Relaxed crystal structures

LaCoNi4 (Cmmm), relaxed in r2SCAN:
{"group": "Cmmm", "cell": {"a": 5.125, "b": 8.413, "c": 3.958}, "sites": [["La", "2a", 0, 0, 0], ["Co", "2c", 0.5, 0, 0.5], ["Ni", "4f", 0.25, 0.25, 0.5], ["Ni", "4i", 0, 0.341, 0]]}
